Relaxed structures from a DFT study of interstitial H in amorphous In-Ga-Zn oxide (In:Ga:Zn = 1:4:1)

They can include metastable forms and reference structures, such as a clean host or a free molecule. Learned potentials proposed many of the starting structures, and made any amorphous part.

A periodic cell (Ga48HIn12O102Zn12, charge +1), relaxed in r2SCAN:
175
Lattice="12.8583 0 0 0 12.8583 0 0 0 12.8583" pbc="T T T"
O 0.763 7.41 0.033
Ga 11.889 8.149 0.132
Ga 6.141 10.175 0.121
O 2.645 10.895 0.06
Ga 9.67 2.43 0.271
Ga 6.483 6.742 0.317
In 1.713 12.785 0.254
Ga 3.436 5.149 0.551
O 8.197 5.953 0.604
O 11.055 6.437 0.639
O 7.449 11.48 0.631
O 6.012 1.223 0.733
Zn 11.653 12.376 0.828
O 11.141 1.57 0.936
O 6.698 8.523 0.883
O 4.178 3.447 1.014
O 1.502 2.089 1.146
Zn 7.207 4.38 1.305
Ga 5.051 12.452 1.277
Ga 9.017 11.369 1.616
O 3.424 0.392 1.741
O 8.562 2.92 1.739
O 5.144 10.603 1.69
O 2.039 8.861 1.797
O 0.494 12.177 1.838
In 12.572 2.706 1.948
O 5.979 5.882 1.941
Ga 3.13 2.266 1.962
O 11.766 8.752 1.998
Zn 7.106 1.524 2.349
O 3.03 5.75 2.31
Zn 3.612 9.713 2.328
Ga 11.332 5.996 2.377
O 10.591 11.932 2.507
O 11.119 4.172 2.57
O 8.836 9.713 2.571
Ga 0.592 8.213 2.672
O 0.217 6.39 2.857
In 6.831 8.829 2.93
O 8.25 12.813 3.001
Ga 4.641 6.424 3.072
O 5.653 0.068 3.19
Ga 9.529 3.526 3.213
Ga 10.339 8.852 3.183
O 6.498 3.153 3.366
O 10.108 6.996 3.393
O 4.687 8.273 3.44
Ga 0.334 12.834 3.479
O 11.93 1.338 3.589
O 0.977 3.673 3.568
Ga 1.639 5.4 3.551
Ga 10.055 0.431 3.668
H 7.209 3.766 3.735
O 3.667 2.435 3.762
In 3.738 0.035 4.021
O 8.437 4.645 4.127
O 3.401 10.717 4.123
Ga 6.97 11.995 4.095
O 1.802 0.583 4.382
O 9.593 2.124 4.414
Ga 5.027 3.516 4.391
Ga 8.701 6.394 4.447
O 0.658 8.823 4.354
O 6.356 10.277 4.417
O 4.69 5.294 4.531
O 7.234 7.491 4.496
Zn 1.576 10.443 4.725
Zn 1.796 2.501 4.852
O 12.833 11.643 4.868
O 10.595 9.304 5.035
Ga 4.682 9.573 5.046
Zn 11.753 2.542 5.122
O 2.15 6.241 5.117
O 9.996 12.322 5.298
Ga 11.227 10.964 5.444
O 10.98 4.096 5.872
O 7.249 12.491 5.875
O 4.519 0.489 5.95
In 1.109 7.821 6.127
O 5.372 3.136 6.207
Zn 9.27 3.135 6.18
O 9.132 6.97 6.176
O 12.071 6.967 6.279
O 4.545 8.16 6.314
In 3.871 6.09 6.353
O 12.648 1.632 6.506
Ga 10.593 8.004 6.479
O 2.346 2.645 6.645
O 1.643 9.882 6.58
O 4.57 10.704 6.682
In 7.197 7.532 6.758
Ga 5.658 12.187 6.804
Ga 8.894 12.692 6.771
Ga 3.987 1.981 6.856
Ga 11.744 5.265 7.043
O 5.872 5.947 7.046
In 0.382 12.62 6.966
O 8.2 4.312 7.218
O 11.753 11.186 7.216
Ga 6.395 4.198 7.347
O 9.297 1.492 7.43
O 0.56 4.803 7.6
Ga 2.87 10.769 7.567
O 2.271 12.476 7.724
O 2.113 7.235 7.847
O 6.575 9.171 7.991
O 9.031 11.284 7.959
In 0.627 2.749 8.105
O 3.587 4.881 8.086
Ga 4.775 8.716 8.116
O 10.526 8.704 8.181
O 10.646 5.882 8.38
Ga 10.641 10.509 8.499
O 6.308 12.405 8.494
O 4.367 1.902 8.64
Ga 1.913 5.458 8.68
Ga 9.003 5.171 8.811
O 7.747 6.625 8.769
O 11.528 3.156 8.95
O 3.344 9.6 8.911
Ga 10.007 2.161 9.009
O 0.47 0.83 9.164
O 5.942 4.068 9.211
In 7.429 10.701 9.239
Ga 3.998 3.58 9.417
Zn 5.892 6.006 9.361
O 4.614 7.392 9.427
Ga 5.266 0.61 9.63
O 1.995 3.559 9.601
Ga 1.985 8.233 9.568
Ga 2.098 0.015 9.717
O 8.869 3.484 9.68
In 11.362 7.371 9.807
O 0.206 8.771 9.786
O 3.902 12.297 9.783
O 11.061 10.932 10.211
O 1.559 11.171 10.222
O 10.587 0.937 10.325
O 2.018 6.428 10.251
Ga 8.046 7.5 10.42
O 8.362 9.277 10.44
Zn 7.259 3.259 10.643
O 9.37 6.224 10.69
O 7.954 12.068 10.748
Ga 12.428 1.073 10.819
Zn 11.584 3.96 10.771
O 12.241 5.755 10.845
Ga 12.811 10.528 10.818
O 6.171 1.49 10.945
In 3.678 10.739 11.114
O 3.931 3.266 11.255
O 6.511 6.925 11.277
Ga 4.577 7.764 11.268
O 2.82 8.679 11.338
O 2.255 1.051 11.363
Ga 1.94 2.959 11.446
O 5.38 9.477 11.412
Ga 9.594 12.655 11.375
O 0.048 2.703 11.504
Zn 9.813 9.93 11.545
O 10.712 8.289 11.613
Ga 0.96 6.034 11.711
O 12.673 12.513 11.949
Ga 6.968 0.129 12.164
O 10.184 3.92 12.218
O 5.306 11.96 12.274
O 8.657 1.09 12.386
O 6.653 3.802 12.375
Ga 5.245 2.65 12.451
O 1.874 4.628 12.524
Ga 9.695 5.694 12.452
O 12.842 9.819 12.521
O 4.435 6.534 12.681
Ga 1.721 9.188 12.843
O 10.044 11.434 12.762

A periodic cell (Ga48HIn12O102Zn12, charge +1), relaxed in HSE06:
175
Lattice="12.8583 0 0 0 12.8583 0 0 0 12.8583" pbc="T T T"
O 0.766 7.404 0.023
O 2.627 10.909 0.043
Ga 11.897 8.139 0.121
Ga 6.127 10.186 0.143
Ga 9.663 2.446 0.281
Ga 6.479 6.766 0.322
In 1.688 12.789 0.259
Ga 3.44 5.151 0.55
O 8.188 5.968 0.587
O 11.04 6.448 0.643
O 7.447 11.481 0.635
O 6.004 1.224 0.732
Zn 11.644 12.409 0.838
O 6.686 8.537 0.913
O 11.125 1.607 0.972
O 4.162 3.441 1
O 1.482 2.094 1.182
Zn 7.209 4.394 1.277
Ga 5.032 12.464 1.27
Ga 9.015 11.362 1.608
O 3.416 0.4 1.74
O 8.555 2.941 1.744
O 5.119 10.625 1.685
O 2.044 8.861 1.781
O 5.974 5.885 1.932
O 0.487 12.182 1.851
Ga 3.122 2.266 1.964
In 12.567 2.708 1.988
O 11.774 8.745 1.991
O 3.036 5.747 2.31
Zn 3.615 9.701 2.35
Zn 7.096 1.531 2.352
Ga 11.339 6.002 2.374
O 10.567 11.951 2.497
O 11.118 4.184 2.576
O 8.847 9.709 2.569
Ga 0.601 8.21 2.658
O 0.226 6.389 2.842
In 6.846 8.826 2.95
O 8.236 12.821 3.016
Ga 4.645 6.423 3.07
O 5.638 0.069 3.196
Ga 9.529 3.537 3.214
Ga 10.35 8.851 3.176
O 6.504 3.148 3.393
O 10.118 7.001 3.397
O 4.7 8.269 3.444
Ga 1.641 5.401 3.549
Ga 0.34 12.839 3.488
O 11.931 1.331 3.606
O 0.974 3.683 3.587
Ga 10.04 0.435 3.667
H 7.211 3.765 3.74
O 3.671 2.452 3.756
In 3.738 0.027 4.022
O 8.444 4.658 4.127
O 3.399 10.714 4.136
Ga 6.956 12.005 4.099
O 0.688 8.797 4.341
O 1.818 0.59 4.361
O 9.599 2.132 4.407
Ga 5.027 3.524 4.394
O 6.35 10.284 4.405
O 4.695 5.301 4.532
Ga 8.712 6.401 4.451
O 7.254 7.504 4.507
Zn 1.569 10.431 4.738
Zn 1.817 2.5 4.852
O 12.844 11.65 4.877
O 10.624 9.312 5.024
Ga 4.685 9.574 5.048
O 2.159 6.23 5.117
Zn 11.732 2.519 5.151
O 9.993 12.323 5.295
Ga 11.235 10.978 5.438
O 10.974 4.087 5.894
O 7.242 12.478 5.885
O 4.519 0.486 5.951
In 1.117 7.799 6.115
O 5.367 3.147 6.209
Zn 9.256 3.141 6.185
O 9.141 6.991 6.174
In 3.88 6.1 6.348
O 12.08 6.962 6.286
O 4.534 8.166 6.314
O 12.655 1.624 6.524
Ga 10.611 8.01 6.466
O 1.641 9.845 6.581
O 2.346 2.622 6.654
O 4.563 10.701 6.683
In 7.216 7.529 6.771
Ga 5.648 12.182 6.81
Ga 8.893 12.691 6.767
Ga 3.994 1.982 6.854
Ga 11.744 5.262 7.048
O 5.876 5.967 7.044
In 0.368 12.626 7.004
O 8.183 4.316 7.222
O 11.747 11.198 7.21
Ga 6.38 4.216 7.348
O 9.297 1.487 7.433
O 0.552 4.793 7.613
Ga 2.858 10.745 7.56
O 2.248 12.44 7.737
O 2.126 7.217 7.829
O 6.581 9.166 7.986
O 9.034 11.287 7.958
In 0.625 2.746 8.112
O 3.597 4.873 8.067
Ga 4.782 8.713 8.111
O 10.548 8.703 8.166
O 10.644 5.875 8.384
Ga 10.642 10.503 8.486
O 6.282 12.374 8.506
O 4.395 1.898 8.63
Ga 1.926 5.445 8.662
Ga 8.999 5.166 8.806
O 7.75 6.621 8.777
O 3.346 9.587 8.902
Ga 10.008 2.157 9.012
O 11.529 3.142 8.957
O 0.471 0.83 9.171
O 5.936 4.082 9.207
In 7.443 10.707 9.234
Ga 4.003 3.569 9.405
Zn 5.897 6.018 9.377
O 4.619 7.403 9.434
Ga 5.255 0.598 9.636
O 2.01 3.55 9.583
Ga 2.011 8.209 9.55
O 8.864 3.48 9.668
Ga 2.079 12.857 9.738
In 11.36 7.356 9.803
O 0.223 8.728 9.757
O 3.883 12.301 9.809
O 2.022 6.415 10.231
O 11.096 10.905 10.187
O 1.546 11.158 10.226
O 10.583 0.932 10.329
Ga 8.05 7.506 10.421
O 8.367 9.281 10.422
Zn 7.247 3.243 10.627
O 9.372 6.236 10.692
Ga 12.427 1.079 10.826
Zn 11.586 3.966 10.775
O 12.247 5.762 10.845
Ga 12.824 10.429 10.761
O 7.957 12.07 10.751
O 6.169 1.477 10.941
In 3.672 10.74 11.124
O 3.934 3.24 11.237
O 6.516 6.951 11.283
Ga 4.573 7.774 11.275
O 2.815 8.678 11.33
O 2.238 1.05 11.371
Ga 1.946 2.959 11.427
O 5.359 9.482 11.445
Ga 9.58 12.678 11.392
O 0.058 2.716 11.482
Zn 9.834 9.939 11.519
O 10.734 8.295 11.593
Ga 0.972 6.034 11.697
O 12.667 12.565 11.989
Ga 6.963 0.127 12.167
O 10.168 3.928 12.216
O 5.309 11.964 12.278
O 8.649 1.104 12.396
Ga 5.24 2.648 12.448
O 6.646 3.792 12.363
O 1.895 4.633 12.5
Ga 9.69 5.701 12.45
O 12.848 9.803 12.491
O 4.44 6.533 12.674
Ga 1.723 9.196 12.836
O 10.036 11.441 12.751

A periodic cell (Ga48HIn12O102Zn12, charge -1), relaxed in r2SCAN:
175
Lattice="12.8583 0 0 0 12.8583 0 0 0 12.8583" pbc="T T T"
O 2.617 10.983 0.034
O 0.75 7.437 0.07
Ga 11.862 8.151 0.144
Ga 6.129 10.199 0.121
In 1.708 0.025 0.303
Ga 9.663 2.425 0.277
Ga 6.481 6.738 0.321
Ga 3.408 5.251 0.604
O 7.459 11.476 0.596
O 5.984 1.217 0.687
O 8.14 5.88 0.68
O 11 6.447 0.655
Zn 11.644 12.377 0.83
O 11.147 1.543 0.891
O 6.695 8.546 0.881
O 4.132 3.517 0.992
O 1.384 2.057 1.303
Ga 4.982 12.505 1.253
Zn 7.022 4.328 1.488
O 5.103 10.655 1.649
Ga 9.003 11.375 1.621
O 8.555 2.86 1.703
O 3.398 0.51 1.762
O 2.034 8.946 1.765
O 0.49 12.15 1.836
O 5.938 6.006 1.968
O 11.824 8.696 2.009
Ga 3.036 2.462 2.062
In 12.444 2.699 2.051
O 2.972 6.12 2.225
Zn 3.62 9.736 2.336
Zn 7.049 1.517 2.356
Ga 11.291 5.946 2.384
O 10.569 11.938 2.505
O 10.955 4.149 2.567
Ga 0.685 8.031 2.569
O 8.874 9.686 2.55
H 2.345 3.972 2.652
O 0.222 6.231 2.793
In 6.869 8.796 2.937
O 6.415 3.184 3.045
O 8.223 12.783 2.981
Ga 4.582 6.504 3.07
O 5.62 0.048 3.183
Ga 9.313 3.522 3.235
Ga 10.392 8.846 3.177
O 10.131 7.001 3.422
Ga 1.648 5.21 3.506
O 4.698 8.341 3.468
Ga 0.297 12.836 3.459
O 11.846 1.278 3.64
Ga 10.025 0.454 3.681
O 3.694 2.379 3.888
In 3.705 0.093 4.016
O 0.528 3.592 3.96
O 3.387 10.753 4.112
Ga 6.945 11.997 4.088
Ga 5.187 3.526 4.276
O 0.765 8.658 4.258
O 9.481 2.11 4.411
O 8.491 4.653 4.358
O 6.366 10.272 4.405
O 1.725 0.534 4.504
O 4.671 5.28 4.454
Ga 8.749 6.401 4.512
O 7.28 7.513 4.529
Zn 1.55 10.345 4.617
O 12.81 11.556 4.779
Zn 1.822 2.505 4.88
O 10.64 9.309 5.031
Ga 4.674 9.591 5.031
Zn 11.905 2.758 5.074
O 2.135 6.087 5.1
O 9.944 12.311 5.29
Ga 11.199 10.991 5.452
O 7.223 12.491 5.876
O 4.504 0.491 5.963
O 10.95 4.132 5.971
Zn 9.23 3.216 6.105
In 1.148 7.731 6.071
O 5.443 3.183 6.152
O 9.162 7.032 6.228
In 3.904 6.039 6.287
O 12.083 6.98 6.322
O 4.494 8.152 6.295
O 12.576 1.679 6.524
Ga 10.632 8.05 6.502
O 1.64 9.823 6.492
O 2.355 2.607 6.686
O 4.547 10.695 6.668
In 0.477 12.692 6.702
Ga 4.05 2.05 6.796
In 7.221 7.556 6.778
Ga 5.631 12.183 6.804
Ga 8.873 12.739 6.766
O 5.892 5.973 7.023
Ga 11.73 5.29 7.11
O 11.797 11.287 7.186
Ga 6.426 4.231 7.348
O 8.226 4.342 7.291
O 9.241 1.533 7.44
Ga 2.814 10.735 7.513
O 0.556 4.825 7.636
O 2.222 12.433 7.709
O 2.09 7.252 7.855
O 9.049 11.316 7.944
O 6.551 9.193 7.973
In 0.612 2.764 8.109
O 3.6 4.902 8.06
Ga 4.746 8.712 8.087
O 10.571 8.786 8.184
O 10.642 5.943 8.443
Ga 10.697 10.598 8.473
O 6.285 12.389 8.492
O 4.438 1.95 8.585
Ga 1.933 5.486 8.682
O 7.756 6.662 8.791
Ga 9.009 5.192 8.869
O 3.32 9.611 8.887
Ga 9.998 2.199 8.992
O 11.515 3.207 8.971
O 0.495 0.906 9.201
O 5.952 4.114 9.216
In 7.445 10.714 9.216
Ga 4.022 3.599 9.394
Zn 5.912 6.039 9.399
O 4.621 7.416 9.428
Ga 5.271 0.645 9.609
O 2.018 3.602 9.588
Ga 1.961 8.27 9.566
Ga 2.071 0.04 9.706
O 8.871 3.501 9.731
In 11.389 7.431 9.823
O 0.199 8.82 9.807
O 3.877 12.366 9.771
O 11.052 10.985 10.208
O 1.559 11.197 10.22
O 10.598 0.973 10.314
O 2.024 6.468 10.259
Ga 8.066 7.523 10.446
O 8.369 9.298 10.428
Zn 7.26 3.279 10.698
O 9.339 6.213 10.748
O 7.961 12.077 10.727
Ga 12.433 1.13 10.832
Zn 11.579 4.005 10.792
O 6.19 1.508 10.915
O 12.252 5.8 10.859
Ga 12.798 10.648 10.864
In 3.675 10.797 11.107
O 3.942 3.253 11.222
O 6.528 6.961 11.286
Ga 4.561 7.805 11.265
O 2.804 8.732 11.342
O 2.243 1.095 11.393
Ga 1.961 3.007 11.42
O 5.368 9.508 11.403
Ga 9.598 12.682 11.351
O 0.066 2.759 11.509
Zn 9.809 9.968 11.534
O 10.69 8.317 11.62
Ga 0.969 6.069 11.726
O 12.67 12.531 11.93
Ga 6.958 0.148 12.143
O 10.198 3.919 12.237
O 5.293 11.979 12.245
O 8.646 1.109 12.343
O 6.627 3.833 12.418
Ga 5.217 2.688 12.48
O 1.892 4.667 12.519
Ga 9.626 5.656 12.512
O 12.809 9.844 12.522
O 4.451 6.545 12.627
Ga 1.703 9.277 12.834
O 10.044 11.463 12.75

A periodic cell (Ga48HIn12O102Zn12, charge -1), relaxed in HSE06:
175
Lattice="12.8583 0 0 0 12.8583 0 0 0 12.8583" pbc="T T T"
O 2.591 10.996 0.015
O 0.745 7.432 0.059
Ga 11.864 8.141 0.141
Ga 6.117 10.203 0.14
In 1.689 0.029 0.307
Ga 9.663 2.429 0.278
Ga 6.481 6.755 0.325
Ga 3.409 5.251 0.601
O 7.454 11.473 0.602
O 5.98 1.216 0.679
O 8.133 5.886 0.667
O 10.989 6.45 0.663
Zn 11.632 12.398 0.832
O 11.148 1.564 0.898
O 6.688 8.555 0.91
O 4.117 3.511 0.979
Ga 4.972 12.511 1.24
O 1.376 2.065 1.313
Zn 7.02 4.33 1.472
O 5.072 10.67 1.638
Ga 8.998 11.374 1.623
O 3.395 0.515 1.745
O 8.562 2.871 1.703
O 2.036 8.939 1.752
O 0.473 12.172 1.841
O 5.93 6.005 1.954
O 11.826 8.691 2.009
Ga 3.034 2.453 2.057
In 12.445 2.692 2.071
O 2.98 6.114 2.222
Zn 7.043 1.524 2.351
Ga 11.299 5.949 2.385
Zn 3.617 9.725 2.358
O 10.551 11.954 2.504
O 10.969 4.153 2.569
Ga 0.687 8.042 2.572
O 8.881 9.686 2.557
H 2.346 3.98 2.661
O 0.227 6.242 2.796
O 6.425 3.193 3.048
In 6.88 8.795 2.956
O 8.213 12.784 2.992
Ga 4.584 6.503 3.062
O 5.614 0.046 3.179
Ga 9.325 3.526 3.231
Ga 10.396 8.845 3.176
O 10.14 7.005 3.425
Ga 1.644 5.213 3.512
O 4.71 8.336 3.472
Ga 0.3 12.844 3.472
O 11.843 1.277 3.646
Ga 10.017 0.457 3.685
O 3.708 2.387 3.872
In 3.713 0.092 4.007
O 0.535 3.589 3.966
O 3.385 10.75 4.125
Ga 6.935 12.003 4.089
Ga 5.189 3.533 4.267
O 0.795 8.659 4.259
O 1.754 0.548 4.444
O 9.483 2.115 4.404
O 8.521 4.664 4.355
O 4.675 5.286 4.45
O 6.358 10.277 4.393
Ga 8.759 6.41 4.515
O 7.297 7.523 4.538
Zn 1.544 10.357 4.649
O 12.823 11.59 4.818
Zn 1.835 2.491 4.881
O 10.666 9.318 5.026
Ga 4.673 9.587 5.034
Zn 11.916 2.759 5.082
O 2.142 6.087 5.104
O 9.943 12.311 5.293
Ga 11.206 11.003 5.45
O 7.219 12.478 5.881
O 4.512 0.49 5.956
O 10.962 4.122 5.995
O 5.448 3.194 6.145
Zn 9.23 3.228 6.101
In 1.155 7.726 6.066
O 9.169 7.053 6.226
In 3.915 6.04 6.276
O 12.091 6.982 6.325
O 4.467 8.154 6.297
O 12.624 1.681 6.519
Ga 10.647 8.057 6.496
O 1.626 9.808 6.51
O 2.376 2.613 6.686
O 4.543 10.692 6.665
Ga 4.065 2.051 6.785
In 7.239 7.55 6.795
Ga 5.624 12.176 6.802
In 0.434 12.686 6.802
Ga 8.87 12.734 6.765
O 5.899 5.987 7.01
Ga 11.736 5.295 7.117
O 11.77 11.287 7.196
Ga 6.42 4.248 7.346
O 8.219 4.342 7.295
O 9.249 1.521 7.443
Ga 2.812 10.718 7.51
O 0.554 4.826 7.655
O 2.213 12.409 7.715
O 2.077 7.257 7.855
O 9.04 11.311 7.944
O 3.606 4.91 8.049
O 6.547 9.18 7.968
In 0.624 2.772 8.108
Ga 4.743 8.696 8.087
O 10.58 8.779 8.179
O 10.646 5.941 8.45
Ga 10.679 10.583 8.478
O 6.261 12.358 8.497
O 4.462 1.946 8.571
Ga 1.945 5.495 8.671
O 7.758 6.652 8.799
Ga 9.012 5.188 8.867
O 3.322 9.601 8.882
Ga 10.002 2.195 8.992
O 11.525 3.186 8.974
O 0.496 0.896 9.183
O 5.944 4.123 9.207
In 7.447 10.711 9.21
Ga 4.024 3.589 9.379
Zn 5.92 6.043 9.432
O 4.627 7.418 9.439
Ga 5.265 0.635 9.607
O 2.034 3.595 9.574
Ga 1.953 8.272 9.562
Ga 2.062 0.026 9.72
O 8.871 3.498 9.72
In 11.393 7.425 9.831
O 0.192 8.809 9.807
O 3.866 12.371 9.798
O 2.019 6.471 10.248
O 11.053 10.975 10.203
O 1.546 11.186 10.213
O 10.596 0.965 10.312
Ga 8.071 7.522 10.447
O 8.367 9.296 10.411
Zn 7.252 3.257 10.682
O 7.964 12.066 10.728
Ga 12.434 1.125 10.82
Zn 11.583 4.006 10.794
O 9.339 6.216 10.751
O 6.197 1.49 10.904
O 12.253 5.803 10.862
Ga 12.793 10.636 10.862
In 3.67 10.799 11.119
O 3.945 3.215 11.204
O 6.535 6.978 11.294
Ga 4.543 7.812 11.271
O 2.792 8.737 11.338
O 2.212 1.087 11.393
Ga 1.964 3.002 11.404
O 5.343 9.507 11.437
Ga 9.591 12.687 11.356
O 0.073 2.755 11.482
Zn 9.81 9.966 11.526
O 10.694 8.315 11.618
Ga 0.975 6.07 11.716
O 12.662 12.535 11.926
Ga 6.958 0.142 12.14
O 10.188 3.922 12.233
O 5.298 11.979 12.244
O 8.646 1.112 12.344
O 6.623 3.821 12.405
Ga 5.214 2.687 12.477
O 1.908 4.669 12.493
Ga 9.623 5.657 12.512
O 12.805 9.833 12.516
O 4.451 6.542 12.616
O 10.033 11.466 12.748
Ga 1.696 9.281 12.83

A periodic cell (Ga48HIn12O102Zn12, charge +1), relaxed in r2SCAN:
175
Lattice="12.8583 0 0 0 12.8583 0 0 0 12.8583" pbc="T T T"
O 2.634 10.909 0.039
O 0.732 7.425 0.063
Ga 6.164 10.128 0.114
Ga 11.873 8.193 0.175
Ga 9.688 2.422 0.266
Ga 6.38 6.692 0.289
In 1.725 12.813 0.258
Ga 3.388 5.121 0.547
O 8.299 5.994 0.563
O 7.463 11.441 0.609
O 6.013 1.186 0.694
O 11.021 6.486 0.734
Zn 11.653 12.382 0.82
O 11.175 1.557 0.902
O 6.735 8.457 0.88
O 4.163 3.442 0.998
O 1.506 2.081 1.177
H 8.63 6.547 1.285
Ga 5.05 12.413 1.252
Zn 6.906 4.158 1.524
Ga 9.022 11.359 1.613
O 3.439 0.382 1.726
O 8.58 2.912 1.688
O 5.152 10.554 1.665
O 2.043 8.864 1.792
O 0.495 12.172 1.816
O 6.031 5.91 1.948
Ga 3.144 2.26 1.991
In 12.561 2.7 1.977
O 11.78 8.778 2.036
O 3.031 5.749 2.305
Zn 3.624 9.687 2.343
Zn 7.077 1.457 2.37
Ga 11.343 5.952 2.448
O 10.598 11.915 2.504
O 11.073 4.145 2.592
O 8.836 9.691 2.564
Ga 0.606 8.201 2.678
O 0.224 6.378 2.889
In 6.83 8.798 2.94
O 8.252 12.77 2.989
O 6.458 3.096 3.122
Ga 4.645 6.403 3.074
Ga 9.411 3.517 3.202
Ga 10.343 8.857 3.205
O 5.652 12.841 3.167
O 10.056 6.995 3.361
O 4.697 8.245 3.443
Ga 0.345 12.819 3.465
O 11.941 1.315 3.586
O 0.991 3.666 3.565
Ga 1.656 5.383 3.569
Ga 10.059 0.422 3.655
O 3.689 2.42 3.783
In 3.753 0.039 4.014
O 3.418 10.701 4.122
Ga 6.98 11.951 4.094
Ga 5.186 3.474 4.301
O 1.811 0.555 4.385
O 9.613 2.107 4.393
O 8.569 4.614 4.357
O 0.707 8.8 4.36
O 6.367 10.236 4.431
O 4.721 5.243 4.494
Ga 8.735 6.379 4.53
O 7.255 7.469 4.516
Zn 1.593 10.44 4.728
Zn 1.806 2.482 4.851
O 12.841 11.625 4.853
O 10.615 9.307 5.048
Zn 11.688 2.511 5.133
O 2.179 6.229 5.129
Ga 4.685 9.563 5.062
O 9.997 12.325 5.293
Ga 11.23 10.978 5.449
O 4.536 0.493 5.939
O 11.03 4.105 5.905
O 7.253 12.472 5.864
Zn 9.222 3.304 6.058
In 1.139 7.818 6.14
O 5.45 3.137 6.168
O 9.152 7.018 6.231
In 3.923 6.035 6.307
O 12.087 6.988 6.309
O 4.528 8.142 6.323
O 12.72 1.639 6.454
Ga 10.621 8.037 6.517
O 2.394 2.684 6.631
O 1.649 9.892 6.589
O 4.577 10.701 6.68
Ga 4.04 2.018 6.81
In 7.203 7.549 6.777
Ga 5.661 12.189 6.798
Ga 8.894 12.736 6.758
In 0.421 12.62 6.932
O 5.896 5.943 7.047
Ga 11.76 5.278 7.074
O 11.769 11.211 7.218
Ga 6.431 4.191 7.35
O 8.228 4.356 7.283
O 9.277 1.548 7.381
O 0.581 4.822 7.614
Ga 2.884 10.771 7.575
O 2.297 12.48 7.72
O 2.092 7.273 7.892
O 9.038 11.317 7.949
O 6.55 9.169 8.011
In 0.661 2.757 8.066
O 3.61 4.915 8.095
Ga 4.75 8.69 8.129
O 10.52 8.748 8.211
O 10.677 5.906 8.425
Ga 10.651 10.557 8.504
O 6.315 12.415 8.485
O 4.392 1.916 8.608
Ga 1.933 5.483 8.68
O 7.739 6.655 8.787
O 11.541 3.161 8.901
Ga 9.017 5.203 8.851
O 3.349 9.608 8.93
Ga 9.992 2.191 8.957
O 0.492 0.842 9.137
O 5.959 4.064 9.216
In 7.439 10.711 9.219
Zn 5.886 5.999 9.341
Ga 4.014 3.58 9.402
O 4.59 7.365 9.441
Ga 5.28 0.63 9.615
O 2.016 3.563 9.583
Ga 1.926 8.259 9.586
Ga 2.111 0.019 9.706
O 8.891 3.504 9.717
In 11.362 7.421 9.827
O 0.162 8.812 9.82
O 3.917 12.314 9.789
O 11.026 10.96 10.233
O 1.558 11.176 10.205
O 10.591 0.949 10.272
O 1.89 6.434 10.264
Ga 8.012 7.511 10.444
O 8.316 9.286 10.477
Zn 7.283 3.295 10.698
Zn 11.611 3.93 10.706
O 9.336 6.228 10.687
O 7.963 12.071 10.731
Ga 12.424 1.076 10.773
O 6.18 1.512 10.94
Ga 12.795 10.634 10.87
O 12.083 5.777 11.014
In 3.689 10.741 11.108
O 3.937 3.281 11.246
O 6.499 6.867 11.289
Ga 4.516 7.748 11.267
O 2.784 8.671 11.338
Ga 9.611 12.662 11.339
O 2.268 1.055 11.359
Ga 1.95 2.958 11.418
O 5.354 9.425 11.437
O 0.064 2.695 11.465
Zn 9.787 9.935 11.559
O 10.667 8.277 11.667
Ga 0.886 6.032 11.753
O 12.673 12.505 11.904
Ga 6.98 0.117 12.152
O 10.239 3.894 12.197
O 5.324 11.92 12.251
O 8.672 1.095 12.35
Ga 5.248 2.638 12.435
O 6.629 3.859 12.438
Ga 9.914 5.684 12.352
O 1.835 4.621 12.516
O 12.824 9.841 12.54
O 4.399 6.514 12.687
Ga 1.706 9.211 12.848
O 10.05 11.451 12.756
